Relaxed structures from a DFT study of CH2CC adsorbed on Al/Co-terminated CoAl(110)

They can include metastable forms and reference structures, such as a clean host or a free molecule. Learned potentials proposed many of the starting structures, and made any amorphous part.

A slab (Al32C3Co32H2), relaxed in rev-vdW-DF2 with the first 32 atoms held:
69
Lattice="9.8332 0 0 -3.2777 9.2708 0 0 0 22.5" pbc="T T F"
Al 0 0 6
Co 2.458 0 6
Al 4.917 0 6
Co 7.375 0 6
Co -0.819 2.318 6
Al 1.639 2.318 6
Co 4.097 2.318 6
Al 6.555 2.318 6
Al -1.639 4.635 6
Co 0.819 4.635 6
Al 3.278 4.635 6
Co 5.736 4.635 6
Co -2.458 6.953 6
Al 0 6.953 6
Co 2.458 6.953 6
Al 4.917 6.953 6
Co 0.819 1.159 8.007
Al 3.278 1.159 8.007
Co 5.736 1.159 8.007
Al 8.194 1.159 8.007
Al 0 3.477 8.007
Co 2.458 3.477 8.007
Al 4.917 3.477 8.007
Co 7.375 3.477 8.007
Co -0.819 5.794 8.007
Al 1.639 5.794 8.007
Co 4.097 5.794 8.007
Al 6.555 5.794 8.007
Al -1.639 8.112 8.007
Co 0.819 8.112 8.007
Al 3.278 8.112 8.007
Co 5.736 8.112 8.007
Al 0 0.001 10.006
Co 7.37 0.005 9.996
Al 1.646 2.313 10.015
Co 4.103 2.315 9.996
Al 6.549 2.309 10.026
Co 8.999 2.331 10.015
Co 0.805 4.649 10.012
Al 3.278 4.636 10.005
Co 5.753 4.626 10.015
Al 8.191 4.632 9.999
Co -2.442 6.944 10.012
Al 0.005 6.96 10.024
Co 2.452 6.953 9.999
Al 4.91 6.958 10.015
Co -0.817 9.265 9.999
Al 1.636 9.268 10.017
Co 0.81 1.137 11.932
Co 5.723 1.141 11.944
Co 2.483 3.49 11.93
Co 4.08 5.779 11.931
Co 5.74 8.14 11.931
Co -0.876 5.714 12.029
Co 0.82 8.114 11.951
Al 3.262 1.164 12.136
Al 8.199 1.159 12.134
Al 0.09 3.429 12.111
Al 4.913 3.481 12.133
Co 7.378 3.484 12.056
Al 1.633 5.789 12.14
Al 6.48 5.864 12.113
Al -1.643 8.105 12.14
Al 3.288 8.099 12.136
C -1.588 4.706 13.307
C 7.588 3.761 14.03
C 7.275 3.297 15.249
H 6.656 2.41 15.388
H 7.642 3.81 16.142

A slab (Al32C3Co32H2), relaxed in rev-vdW-DF2 with the first 32 atoms held:
69
Lattice="9.8332 0 0 -3.2777 9.2708 0 0 0 22.5" pbc="T T F"
Al 0 0 6
Co 2.458 0 6
Al 4.917 0 6
Co 7.375 0 6
Co -0.819 2.318 6
Al 1.639 2.318 6
Co 4.097 2.318 6
Al 6.555 2.318 6
Al -1.639 4.635 6
Co 0.819 4.635 6
Al 3.278 4.635 6
Co 5.736 4.635 6
Co -2.458 6.953 6
Al 0 6.953 6
Co 2.458 6.953 6
Al 4.917 6.953 6
Co 0.819 1.159 8.007
Al 3.278 1.159 8.007
Co 5.736 1.159 8.007
Al 8.194 1.159 8.007
Al 0 3.477 8.007
Co 2.458 3.477 8.007
Al 4.917 3.477 8.007
Co 7.375 3.477 8.007
Co -0.819 5.794 8.007
Al 1.639 5.794 8.007
Co 4.097 5.794 8.007
Al 6.555 5.794 8.007
Al -1.639 8.112 8.007
Co 0.819 8.112 8.007
Al 3.278 8.112 8.007
Co 5.736 8.112 8.007
Co 2.466 0.001 10.023
Al 4.904 0.001 10.044
Co 7.36 0.004 9.997
Al 1.635 2.326 10.03
Co 4.074 2.323 10.026
Al 6.542 2.316 10.014
Co 9.003 2.315 9.986
Co 0.817 4.646 9.993
Al 3.291 4.615 10.029
Co 5.738 4.632 9.998
Al 8.185 4.636 10.023
Co -2.445 6.941 10.021
Al -0.006 6.956 10.015
Co 2.463 6.973 9.969
Al 4.927 6.962 9.985
Al 6.545 9.269 10.018
Co 0.788 1.17 11.932
Co 7.341 3.456 11.939
Al 1.81 5.798 11.924
Co 4.165 5.861 11.903
Co 5.69 8.095 11.939
Co 5.715 1.186 11.953
Al -0.048 3.49 12.038
Co -0.853 5.828 12.033
Al 8.176 1.144 12.141
Co 2.378 3.457 12.055
Al 4.875 3.508 12.141
Co 0.702 8.058 12.056
Al 3.241 8.14 12.138
Al -1.738 8.163 12.136
Al 3.256 1.156 12.162
Al 6.559 5.79 12.152
C 0.497 6.694 13.285
C 0.444 5.408 13.583
C 1.194 4.192 13.908
H 0.597 3.404 14.395
H 2.117 4.353 14.485

A slab (Al32C3Co32H2), relaxed in rev-vdW-DF2 with the first 32 atoms held:
69
Lattice="9.8332 0 0 -3.2777 9.2708 0 0 0 22.5" pbc="T T F"
Al 0 0 6
Co 2.458 0 6
Al 4.917 0 6
Co 7.375 0 6
Co -0.819 2.318 6
Al 1.639 2.318 6
Co 4.097 2.318 6
Al 6.555 2.318 6
Al -1.639 4.635 6
Co 0.819 4.635 6
Al 3.278 4.635 6
Co 5.736 4.635 6
Co -2.458 6.953 6
Al 0 6.953 6
Co 2.458 6.953 6
Al 4.917 6.953 6
Co 0.819 1.159 8.007
Al 3.278 1.159 8.007
Co 5.736 1.159 8.007
Al 8.194 1.159 8.007
Al 0 3.477 8.007
Co 2.458 3.477 8.007
Al 4.917 3.477 8.007
Co 7.375 3.477 8.007
Co -0.819 5.794 8.007
Al 1.639 5.794 8.007
Co 4.097 5.794 8.007
Al 6.555 5.794 8.007
Al -1.639 8.112 8.007
Co 0.819 8.112 8.007
Al 3.278 8.112 8.007
Co 5.736 8.112 8.007
Co 2.42 0.027 10.026
Co -0.82 2.318 10.02
Al 1.648 2.33 10.025
Co 4.1 2.319 9.999
Al 6.556 2.312 10.041
Al -1.633 4.637 10.041
Al 3.292 4.644 10.002
Co 5.768 4.613 10.019
Co 0.83 4.651 9.983
Al 4.913 6.937 10.002
Co 7.375 6.95 9.999
Al 0.002 6.973 10.002
Co 2.456 6.955 9.994
Al 1.621 9.263 10.002
Co 4.086 9.256 9.983
Al 6.547 9.258 10.025
Co 5.68 1.105 11.921
Co 2.516 3.523 11.927
Co 4.113 5.783 11.931
Co -0.787 5.864 11.921
Co 5.712 8.043 11.927
Co 0.801 8.125 11.938
Al 8.101 1.033 12.031
Co 0.774 1.191 12.037
Al 0.087 3.606 12.03
Al 3.263 1.166 12.137
Al 4.931 3.475 12.13
Co 7.387 3.469 12.107
Al 6.562 5.782 12.13
Al -1.65 8.123 12.137
Al 1.666 5.834 12.169
Al 3.249 8.073 12.169
C -0.268 1.928 13.304
C 8.492 2.688 13.56
C 7.445 3.429 14.16
H 6.651 2.865 14.66
H 7.714 4.366 14.659

A slab (Al32C3Co32H2), relaxed in rev-vdW-DF2 with the first 32 atoms held:
69
Lattice="9.8332 0 0 -3.2777 9.2708 0 0 0 22.5" pbc="T T F"
Al 0 0 6
Co 2.458 0 6
Al 4.917 0 6
Co 7.375 0 6
Co -0.819 2.318 6
Al 1.639 2.318 6
Co 4.097 2.318 6
Al 6.555 2.318 6
Al -1.639 4.635 6
Co 0.819 4.635 6
Al 3.278 4.635 6
Co 5.736 4.635 6
Co -2.458 6.953 6
Al 0 6.953 6
Co 2.458 6.953 6
Al 4.917 6.953 6
Co 0.819 1.159 8.007
Al 3.278 1.159 8.007
Co 5.736 1.159 8.007
Al 8.194 1.159 8.007
Al 0 3.477 8.007
Co 2.458 3.477 8.007
Al 4.917 3.477 8.007
Co 7.375 3.477 8.007
Co -0.819 5.794 8.007
Al 1.639 5.794 8.007
Co 4.097 5.794 8.007
Al 6.555 5.794 8.007
Al -1.639 8.112 8.007
Co 0.819 8.112 8.007
Al 3.278 8.112 8.007
Co 5.736 8.112 8.007
Al 4.918 0.005 10.012
Co 7.37 0.008 9.995
Al 1.65 2.31 10.013
Co 4.108 2.318 10
Al 6.559 2.318 10.035
Co 9.001 2.319 10.009
Al -1.635 4.632 10.002
Co 0.816 4.639 9.998
Al 3.278 4.63 9.995
Co 5.747 4.623 10.002
Al 0.007 6.958 10.024
Co 2.459 6.956 9.987
Al 4.908 6.96 10.004
Al -3.275 9.268 10.003
Co -0.822 9.256 10.022
Co -2.443 6.95 10.057
Co 0.83 1.12 11.925
Co 2.499 3.478 11.932
Co 4.068 5.768 11.913
Co 0.842 8.126 11.926
Co 5.733 8.142 11.914
Co 5.743 1.15 11.952
Co -0.707 5.707 11.985
Al 3.281 1.163 12.134
Al 8.199 1.17 12.132
Al 0.096 3.395 12.115
Al 4.939 3.47 12.144
Co 7.467 3.547 12.052
Al 1.678 5.786 12.12
Al 6.424 5.826 12.059
Al 3.294 8.099 12.131
Al -1.656 8.081 12.344
C 7.861 4.849 13.291
C -1.543 6.019 13.755
C -1.653 7.249 14.427
H -0.718 7.746 14.708
H -2.48 7.399 15.129

A slab (Al32C3Co32H2), relaxed in rev-vdW-DF2 with the first 32 atoms held:
69
Lattice="9.8332 0 0 -3.2777 9.2708 0 0 0 22.5" pbc="T T F"
Al 0 0 6
Co 2.458 0 6
Al 4.917 0 6
Co 7.375 0 6
Co -0.819 2.318 6
Al 1.639 2.318 6
Co 4.097 2.318 6
Al 6.555 2.318 6
Al -1.639 4.635 6
Co 0.819 4.635 6
Al 3.278 4.635 6
Co 5.736 4.635 6
Co -2.458 6.953 6
Al 0 6.953 6
Co 2.458 6.953 6
Al 4.917 6.953 6
Co 0.819 1.159 8.007
Al 3.278 1.159 8.007
Co 5.736 1.159 8.007
Al 8.194 1.159 8.007
Al 0 3.477 8.007
Co 2.458 3.477 8.007
Al 4.917 3.477 8.007
Co 7.375 3.477 8.007
Co -0.819 5.794 8.007
Al 1.639 5.794 8.007
Co 4.097 5.794 8.007
Al 6.555 5.794 8.007
Al -1.639 8.112 8.007
Co 0.819 8.112 8.007
Al 3.278 8.112 8.007
Co 5.736 8.112 8.007
Co 7.349 0.005 10.025
Al 9.825 0.002 10.01
Al 1.635 2.318 10.008
Co 4.113 2.312 10.011
Al 6.566 2.333 9.99
Co 9.01 2.32 9.996
Al -1.641 4.64 10.02
Co 0.809 4.636 9.982
Al 3.278 4.631 10.001
Co 5.737 4.638 9.993
Co -2.455 6.953 9.993
Al 0.002 6.954 10.03
Co 2.46 6.977 10.03
Al 4.921 6.952 10.003
Co -0.802 9.258 10.034
Al 1.632 9.258 10.031
Co 0.797 1.174 11.938
Co 2.432 3.483 11.928
Co 7.358 3.483 11.929
Co -0.836 5.806 11.947
Co 4.088 5.797 11.919
Co 5.715 8.113 11.921
Co 5.683 1.21 11.981
Al 1.658 5.752 12.027
Al 8.186 1.144 12.119
Al 3.214 1.219 12.127
Al -0.021 3.478 12.13
Al 4.876 3.52 12.13
Al 6.536 5.8 12.133
Al -1.725 8.132 12.117
Co 0.686 8.061 12.162
Al 3.337 8.065 12.234
C 5.23 0.18 13.333
C 1.787 8.247 13.862
C 0.731 7.378 14.19
H 0.955 6.34 14.46
H -0.126 7.787 14.738
